Relaxed point defects in Ca3MgO4 (Cmmm)

Each is one defect in a periodic cell, named by the atoms that it adds and removes. Nearby atoms may have rearranged, and its site needn't be the most stable one. Unless it was free, the lattice is the bulk crystal's, which may come from another functional.

One interstitial Te atom (Ca27Mg9O36Te, charge -2), loosely relaxed in r2SCAN:
73
Lattice="0 9.3293 -3.3015 0 0 -9.9046 -9.9036 4.6647 0" pbc="T T T"
Ca -0.029 9.2 -13.048
Mg -3.41 9.659 -12.613
Ca -1.726 6.95 -11.569
O -8.411 9.312 -11.52
O -4.931 9.304 -11.47
Ca -8.3 11.629 -11.535
Ca -5.085 11.701 -11.509
O -1.841 9.343 -11.417
Mg -6.52 4.568 -9.979
Ca -3.292 4.654 -9.884
Mg -0.016 4.685 -9.853
O -6.624 6.895 -9.904
O -0.055 6.922 -9.893
O -3.345 7.076 -9.902
Ca -6.697 9.265 -9.916
Mg -3.35 9.279 -9.911
Ca -0.036 9.311 -9.886
O -6.698 11.684 -9.908
O -3.376 2.335 -9.736
O -0.038 2.688 -9.711
O -4.938 9.305 -8.364
O -1.844 9.314 -8.385
O -5.159 4.628 -8.287
Ca -5.005 6.93 -8.258
Ca -8.281 6.966 -8.276
O -8.408 9.343 -8.257
Ca -8.297 11.648 -8.258
Ca -5.078 11.7 -8.318
Ca -1.637 2.4 -8.196
O -8.209 4.635 -8.18
O -1.58 4.679 -8.208
Ca -1.719 6.964 -8.213
Mg -3.428 9.611 -7.199
O -3.384 6.726 -6.721
O -6.615 11.671 -6.675
Ca -9.87 13.924 -6.676
O -3.381 2.164 -6.614
Ca -3.407 4.56 -6.619
Mg -0.013 4.611 -6.642
Mg -6.686 4.737 -6.593
O -6.638 6.89 -6.631
O -0.007 6.865 -6.611
O -9.893 7.031 -6.609
Ca -6.738 9.306 -6.636
O -1.671 4.488 -5.071
Ca -1.627 2.314 -4.984
O -5.159 4.647 -4.975
O -8.182 4.662 -5.009
Ca -8.237 7.015 -4.953
Ca -4.877 7.091 -4.956
Te -2.503 9.099 -4.952
O -8.493 9.341 -5
Ca -4.944 11.531 -4.951
Ca -8.2 11.663 -4.966
Ca -1.56 6.589 -4.95
O -5.452 9.342 -4.944
O -3.402 2.258 -3.47
O -0.005 2.635 -3.453
Ca -3.336 4.539 -3.293
Mg -6.554 4.651 -3.344
O -0.003 6.809 -3.29
O -6.608 6.876 -3.307
Mg -9.847 9.293 -3.251
Ca -6.745 9.276 -3.264
O -3.348 6.714 -3.211
O -6.636 11.676 -3.246
O -7.656 4.496 -1.708
Ca -4.986 6.891 -1.67
O -0.014 0.865 -1.58
Ca -1.485 2.428 -1.616
O -4.897 4.562 -1.59
O -1.547 4.687 -1.62
Ca -8.287 6.852 -1.638

One interstitial Te atom (Ca27Mg9O36Te), loosely relaxed in r2SCAN:
73
Lattice="0 9.3293 -3.3015 0 0 -9.9046 -9.9036 4.6647 0" pbc="T T T"
Mg -3.304 9.816 -12.437
Ca -1.67 6.939 -11.578
O -8.404 9.278 -11.514
O -4.893 9.337 -11.461
O -1.715 9.338 -11.46
Ca -8.288 11.615 -11.543
Mg -6.566 4.641 -9.928
Mg -0.002 4.642 -9.913
Ca -3.294 4.69 -9.888
O -6.599 6.888 -9.915
O -0.018 6.905 -9.909
O -9.894 7.016 -9.888
O -3.303 7.112 -9.902
Mg -3.303 9.237 -9.905
Ca -6.644 9.278 -9.911
O -6.667 11.689 -9.911
Ca -9.871 13.96 -9.908
Ca -9.781 4.608 -9.839
O -3.302 2.415 -9.705
O -4.891 9.322 -8.352
O -5.107 4.651 -8.273
O -1.496 4.651 -8.262
Ca -8.226 6.959 -8.27
O -8.385 9.298 -8.295
O -1.714 9.324 -8.35
Ca -8.278 11.63 -8.274
Ca -5.056 11.705 -8.316
Ca -5.068 2.416 -8.204
Ca -1.537 2.415 -8.204
O -8.124 4.628 -8.216
Ca -4.945 6.947 -8.233
Ca -1.658 6.948 -8.231
Mg -3.302 9.727 -7.338
O -3.303 6.685 -6.699
Ca -6.729 9.296 -6.664
O -3.301 2.119 -6.624
Ca -3.31 4.541 -6.613
Mg -6.65 4.688 -6.612
O -6.614 6.878 -6.625
O -9.833 7.053 -6.61
Mg -9.897 9.346 -6.601
O -9.879 11.531 -6.621
O -6.616 11.718 -6.617
Ca -1.545 2.374 -5.013
O -8.129 4.643 -5
O -5.116 4.606 -4.981
O -1.516 4.604 -4.986
Ca -4.973 6.862 -4.952
Ca -1.629 6.862 -4.957
Ca -8.212 6.99 -4.952
O -8.434 9.304 -4.952
O -1.176 9.267 -4.957
Te -3.302 9.155 -4.922
O -5.427 9.264 -4.943
Ca -8.257 11.624 -4.946
Ca -4.996 11.63 -4.939
O -3.302 2.316 -3.512
Ca -9.767 4.623 -3.364
Mg -6.58 4.628 -3.267
Ca -3.3 4.556 -3.303
Mg -0.017 4.627 -3.299
O -6.617 6.846 -3.274
O -9.891 7.051 -3.313
O -9.898 11.509 -3.282
O -6.624 11.694 -3.28
O -3.305 6.695 -3.207
Ca -6.734 9.283 -3.23
Ca -4.941 6.939 -1.674
Ca -1.61 2.303 -1.642
O -8.057 4.617 -1.644
O -5.051 4.593 -1.615
O -1.531 4.596 -1.618
Ca -8.266 6.928 -1.639

One interstitial Te atom (Ca27Mg9O36Te, charge +2), loosely relaxed in r2SCAN:
73
Lattice="0 9.3293 -3.3015 0 0 -9.9046 -9.9036 4.6647 0" pbc="T T T"
Ca -8.326 11.624 -11.563
Ca -4.921 11.624 -11.565
Ca -4.946 6.96 -11.516
Ca -1.664 7.012 -11.537
O -8.326 9.305 -11.483
O -4.919 9.305 -11.492
O -1.854 9.331 -11.548
Ca -3.181 4.658 -9.979
O -3.282 2.224 -9.893
O -0.001 2.438 -9.877
O -0.007 6.919 -9.882
O -3.331 7.099 -9.883
Mg -9.898 9.342 -9.901
Mg -3.33 9.343 -9.917
Ca -0.14 9.329 -9.875
O -6.621 11.879 -9.91
Ca -6.618 9.4 -9.848
O -6.621 6.923 -9.706
Te -6.622 5.022 -8.851
O -8.618 4.685 -8.294
O -4.623 4.683 -8.316
O -1.49 4.651 -8.252
Ca -1.668 6.968 -8.253
Ca -1.684 2.327 -8.239
O -1.814 9.316 -8.241
O -8.319 9.402 -8.198
O -4.905 9.402 -8.196
Ca -8.291 11.688 -8.219
Ca -8.415 7.17 -8.111
Ca -4.829 7.171 -8.118
O -3.337 2.258 -6.579
Ca -3.218 4.659 -6.575
Mg -0.082 4.671 -6.586
O -0.065 6.895 -6.618
O -3.28 7.09 -6.552
Mg -3.234 9.333 -6.591
Ca -0.065 9.319 -6.628
O -0.07 2.431 -6.546
O -6.622 7.057 -6.488
Ca -6.618 9.366 -6.518
O -6.62 11.939 -6.42
Mg -6.627 4.7 -6.21
O -1.801 9.333 -4.988
Ca -8.476 11.49 -4.972
Ca -4.764 11.484 -4.971
Ca -1.677 2.327 -4.931
Ca -4.951 2.36 -4.917
O -8.171 4.698 -4.948
O -5.079 4.7 -4.949
O -1.547 4.668 -4.94
Ca -8.311 7.035 -4.91
Ca -4.937 7.035 -4.908
Ca -1.699 7.004 -4.926
O -8.406 9.292 -4.915
O -4.85 9.289 -4.902
Mg -6.624 4.788 -3.524
Ca -0.146 9.332 -3.367
O -6.622 11.564 -3.397
O -3.275 2.243 -3.312
O -0.012 2.403 -3.266
Mg -0.056 4.625 -3.271
Ca -3.267 4.667 -3.321
O -6.621 6.86 -3.252
O -0.051 6.902 -3.285
O -3.321 7.078 -3.254
Ca -6.629 9.264 -3.267
Mg -3.326 9.288 -3.243
O -8.295 4.611 -1.775
O -4.941 4.61 -1.77
O -1.505 4.666 -1.682
Ca -1.624 2.337 -1.641
Ca -8.289 6.962 -1.615
Mg -6.619 3.862 -1.205

One interstitial Te atom (Ca27Mg9O36Te, charge +4), loosely relaxed in r2SCAN:
73
Lattice="0 9.3293 -3.3015 0 0 -9.9046 -9.9036 4.6647 0" pbc="T T T"
Mg -3.302 10.163 -11.953
Ca -1.628 6.984 -11.563
O -8.394 9.308 -11.575
Ca -8.302 11.641 -11.587
O -4.967 9.333 -11.522
O -1.636 9.333 -11.522
Mg -6.643 4.682 -10.004
O -9.878 7.07 -9.96
Mg -9.842 9.349 -9.994
O -3.301 2.358 -9.854
Ca -9.813 4.643 -9.89
Ca -3.301 4.697 -9.913
O -6.589 6.882 -9.938
O -0.018 6.892 -9.93
O -3.302 7.093 -9.874
Ca -6.65 9.31 -9.932
O -6.654 11.733 -9.926
Mg -3.303 9.148 -9.682
Ca -5.183 2.502 -8.275
Ca -1.421 2.501 -8.278
O -8.123 4.637 -8.279
Ca -8.23 6.964 -8.303
Ca -5.033 6.96 -8.297
Ca -1.566 6.961 -8.297
O -8.379 9.3 -8.299
O -4.838 9.28 -8.293
O -1.765 9.282 -8.293
Ca -8.244 11.642 -8.289
Ca -5.013 11.61 -8.316
O -5.002 4.713 -8.205
O -1.599 4.712 -8.197
Mg -3.3 9.498 -7.04
O -3.302 2.018 -6.833
Mg -6.698 4.622 -6.653
O -6.64 6.881 -6.662
Mg -9.825 9.284 -6.66
Ca -6.698 9.3 -6.667
O -9.864 11.543 -6.664
Ca -3.305 4.401 -6.641
Ca -9.857 4.654 -6.626
O -9.858 7.074 -6.619
O -6.582 11.7 -6.631
O -3.309 7.721 -6.032
Ca -1.597 2.284 -5.012
O -4.988 4.544 -5.016
O -1.621 4.547 -5.017
O -8.114 4.654 -4.981
Ca -5.214 6.707 -5.019
Ca -1.399 6.711 -5.025
Ca -8.283 6.995 -4.964
O -8.394 9.314 -4.977
O -5.073 9.267 -4.997
O -1.536 9.267 -5.008
Ca -8.22 11.634 -4.982
Te -3.302 8.766 -4.3
O -3.306 6.959 -3.486
Ca -9.805 4.638 -3.365
O -3.304 2.133 -3.337
O -0.02 2.376 -3.324
Ca -3.303 4.538 -3.342
Mg -6.631 4.583 -3.268
O -6.6 6.901 -3.311
O -0.015 6.893 -3.319
Mg -9.887 9.252 -3.264
Ca -6.705 9.318 -3.283
O -6.631 11.745 -3.348
Ca -4.983 2.359 -1.657
Ca -1.616 2.361 -1.66
O -8.125 4.635 -1.685
O -5.034 4.658 -1.696
O -1.575 4.661 -1.695
Ca -8.252 6.965 -1.685
Ca -4.984 6.982 -1.658

One interstitial Te atom (Ca27Mg9O36Te, charge -1, atomic moments summing to 0.7 μB), loosely relaxed in r2SCAN:
73
Lattice="0 9.3293 -3.3015 0 0 -9.9046 -9.9036 4.6647 0" pbc="T T T"
Ca -9.844 13.851 -13.034
Mg -3.397 9.68 -12.603
Ca -1.726 6.974 -11.578
O -8.398 9.296 -11.533
O -4.921 9.316 -11.477
Ca -8.284 11.612 -11.53
Ca -5.08 11.712 -11.51
O -1.812 9.354 -11.426
Mg -6.543 4.601 -9.98
Ca -3.32 4.683 -9.887
Mg -0.015 4.679 -9.858
O -6.644 6.877 -9.921
O -0.045 6.924 -9.897
O -3.35 7.088 -9.906
Ca -6.689 9.252 -9.924
Mg -3.345 9.286 -9.898
Ca -0.025 9.31 -9.894
O -6.682 11.677 -9.905
O -3.367 2.349 -9.756
O -0.011 2.645 -9.767
O -4.93 9.311 -8.352
O -1.825 9.308 -8.36
O -5.14 4.643 -8.288
Ca -5.006 6.942 -8.258
Ca -8.265 6.972 -8.265
Ca -8.279 11.629 -8.265
Ca -5.062 11.697 -8.311
Ca -1.621 2.4 -8.21
O -8.18 4.633 -8.174
O -1.574 4.675 -8.231
Ca -1.713 6.959 -8.229
O -8.392 9.329 -8.249
Mg -3.427 9.585 -7.167
O -3.372 6.773 -6.687
Ca -9.833 13.87 -6.74
O -3.365 2.167 -6.619
Ca -3.392 4.564 -6.629
Mg -6.678 4.725 -6.587
O -6.631 6.894 -6.619
O -0.001 6.855 -6.619
O -9.887 7.035 -6.61
Mg -9.9 9.261 -6.649
Ca -6.707 9.305 -6.624
O -6.615 11.696 -6.643
O -1.662 4.479 -5.073
Ca -1.623 2.304 -4.979
O -5.149 4.646 -4.973
O -8.166 4.654 -5.006
Ca -1.551 6.577 -4.953
Ca -8.242 7.01 -4.95
Ca -4.912 7.031 -4.954
O -8.45 9.336 -4.991
O -5.315 9.311 -4.95
Ca -8.216 11.645 -4.961
Te -2.415 9.117 -4.903
Ca -4.953 11.552 -4.945
O -3.383 2.254 -3.437
O -9.9 7.289 -3.417
Mg -6.574 4.644 -3.294
Ca -3.36 4.558 -3.317
O -6.639 6.867 -3.288
Ca -6.714 9.263 -3.275
O -9.897 11.485 -3.287
O -6.633 11.679 -3.268
O -3.355 6.745 -3.244
Mg -9.828 9.293 -3.24
O -7.822 4.544 -1.668
Ca -5.001 6.917 -1.672
O -0.312 0.776 -1.626
Ca -1.583 2.51 -1.633
O -4.969 4.579 -1.613
O -1.566 4.721 -1.625
Ca -8.385 6.833 -1.641

One interstitial Te atom (Ca27Mg9O36Te, charge +1, atomic moments summing to 0.8 μB), relaxed in r2SCAN:
73
Lattice="0 9.3293 -3.3015 0 0 -9.9046 -9.9036 4.6647 0" pbc="T T T"
Ca -1.665 7.027 -11.559
O -4.891 9.34 -11.552
O -1.86 9.341 -11.561
Ca -8.333 11.63 -11.572
Ca -4.913 11.631 -11.572
Ca -4.978 6.994 -11.51
O -8.368 9.34 -11.546
Ca -3.189 4.672 -9.983
O -3.298 2.254 -9.917
O -0.021 2.447 -9.908
Mg -0.009 4.676 -9.909
O -0.022 6.918 -9.895
O -3.313 7.107 -9.914
O -6.622 7.19 -9.853
Mg -3.333 9.342 -9.926
Ca -0.155 9.338 -9.859
Ca -6.621 9.411 -9.879
O -6.621 11.764 -9.814
Te -6.622 4.862 -8.491
Ca -1.674 2.334 -8.258
O -8.696 4.703 -8.267
O -4.546 4.701 -8.279
O -1.494 4.656 -8.259
Ca -1.691 6.971 -8.258
Ca -8.352 7.146 -8.196
Ca -4.893 7.146 -8.2
O -1.802 9.319 -8.226
O -8.378 9.387 -8.211
O -4.841 9.386 -8.216
Ca -8.341 11.634 -8.205
Ca -4.902 11.634 -8.204
O -3.318 2.252 -6.591
O -0.054 2.434 -6.575
Mg -0.046 4.642 -6.602
Ca -3.197 4.667 -6.558
O -0.081 6.904 -6.609
O -3.297 7.09 -6.573
Mg -3.255 9.302 -6.595
Ca -0.055 9.328 -6.614
Ca -6.615 9.39 -6.566
O -6.621 7.175 -6.51
O -6.622 11.845 -6.536
Mg -6.621 4.421 -6.004
O -1.798 9.334 -4.995
Ca -8.42 11.515 -5.002
Ca -4.822 11.512 -5.002
Ca -1.655 2.33 -4.934
O -8.189 4.66 -4.892
O -5.053 4.662 -4.889
O -1.541 4.666 -4.924
Ca -8.286 7.019 -4.947
Ca -4.96 7.02 -4.945
Ca -1.699 7.004 -4.934
O -8.419 9.297 -4.936
O -4.829 9.296 -4.922
O -6.622 11.54 -3.459
Mg -6.621 4.739 -3.382
Ca -0.144 9.347 -3.374
O -3.263 2.262 -3.306
O -0.003 2.398 -3.282
Mg -0.032 4.633 -3.287
Ca -3.276 4.679 -3.307
O -6.621 6.854 -3.279
O -0.036 6.935 -3.31
O -3.329 7.077 -3.274
Ca -6.631 9.259 -3.297
Mg -3.348 9.298 -3.266
O -8.234 4.613 -1.772
O -5.004 4.613 -1.769
Ca -1.633 2.343 -1.657
O -1.513 4.679 -1.69
Ca -8.261 6.995 -1.609
Mg -6.62 4.026 -0.932

One interstitial Te atom (Ca27Mg9O36Te, charge +3, atomic moments summing to 0.8 μB), loosely relaxed in r2SCAN:
73
Lattice="0 9.3293 -3.3015 0 0 -9.9046 -9.9036 4.6647 0" pbc="T T T"
Mg -3.304 10.217 -11.806
Ca -1.622 6.996 -11.57
O -8.407 9.313 -11.563
Ca -8.307 11.64 -11.587
O -4.993 9.358 -11.493
O -1.615 9.357 -11.489
Mg -6.62 4.696 -9.984
O -6.602 6.891 -9.952
O -9.873 7.058 -9.958
Mg -9.86 9.36 -9.963
Ca -9.79 4.642 -9.879
Ca -3.298 4.697 -9.936
O -0.008 6.898 -9.941
O -3.303 7.104 -9.933
Ca -6.657 9.309 -9.91
O -6.654 11.736 -9.908
O -3.302 2.349 -9.832
Mg -3.301 9.127 -9.595
Ca -5.199 2.514 -8.26
Ca -1.406 2.51 -8.262
O -8.128 4.638 -8.257
O -5.05 4.696 -8.289
O -1.546 4.693 -8.278
Ca -4.995 6.944 -8.283
Ca -1.605 6.945 -8.282
Ca -8.223 6.964 -8.296
O -8.376 9.301 -8.283
Ca -8.249 11.643 -8.283
Ca -4.972 11.609 -8.306
O -4.84 9.274 -8.249
O -1.762 9.276 -8.248
Mg -3.299 9.285 -6.916
O -3.302 2.033 -6.803
Ca -3.305 4.614 -6.678
O -6.646 6.878 -6.654
Ca -6.698 9.305 -6.659
O -9.858 11.542 -6.657
Mg -6.696 4.638 -6.622
Ca -9.859 4.652 -6.599
O -9.858 7.077 -6.599
O -3.303 7.07 -6.632
Mg -9.83 9.301 -6.627
O -6.582 11.702 -6.634
Ca -5.095 6.789 -5.088
Ca -1.512 6.791 -5.091
Ca -1.636 2.282 -5.001
O -5.009 4.569 -5.009
O -1.603 4.572 -5.008
O -8.116 4.655 -4.973
Ca -8.262 6.998 -4.962
O -8.399 9.321 -4.973
O -5.13 9.255 -4.961
O -1.479 9.255 -4.975
Ca -8.24 11.647 -4.984
Te -3.304 8.93 -4.129
O -3.304 7.035 -3.469
Ca -9.797 4.641 -3.358
Ca -3.306 4.552 -3.355
O -3.304 2.087 -3.302
O -0.018 2.378 -3.33
Mg -6.601 4.618 -3.306
Mg -0.018 4.622 -3.313
O -6.576 6.899 -3.339
O -0.034 6.893 -3.345
Ca -6.729 9.315 -3.27
O -6.638 11.734 -3.346
Ca -4.995 2.362 -1.666
Ca -1.607 2.364 -1.668
O -8.107 4.647 -1.681
O -5.018 4.665 -1.711
O -1.593 4.666 -1.719
Ca -8.25 6.973 -1.692
Ca -4.991 6.997 -1.667
